Relaxed crystal structures

Zr5Si2Bi2 (Cmce), relaxed in r2SCAN:
{"group": "Cmce", "cell": {"a": 14.643, "b": 7.321, "c": 7.27}, "sites": [["Zr", "4a", 0, 0, 0], ["Zr", "16g", 0.1185, 0.1666, 0.3286], ["Si", "8f", 0, 0.1231, 0.6224], ["Bi", "8d", 0.211, 0, 0]]}

Zr5Ge2As2 (Cmce), relaxed in r2SCAN:
{"group": "Cmce", "cell": {"a": 13.665, "b": 7.2, "c": 7.145}, "sites": [["Zr", "4a", 0, 0, 0], ["Zr", "16g", 0.1371, 0.1642, 0.3357], ["Ge", "8f", 0, 0.1313, 0.6305], ["As", "8d", 0.2013, 0, 0]]}
